Relaxed crystal structures

Li3CdIn (R3m), relaxed in PBEsol:
{"group": "R3m", "cell": {"a": 4.685, "c": 14.259}, "sites": [["Li", "3a", 0, 0, 0], ["Li", "3a", 0, 0, 0.4027], ["Li", "3a", 0, 0, 0.595], ["Cd", "3a", 0, 0, 0.2014], ["In", "3a", 0, 0, 0.7973]]}
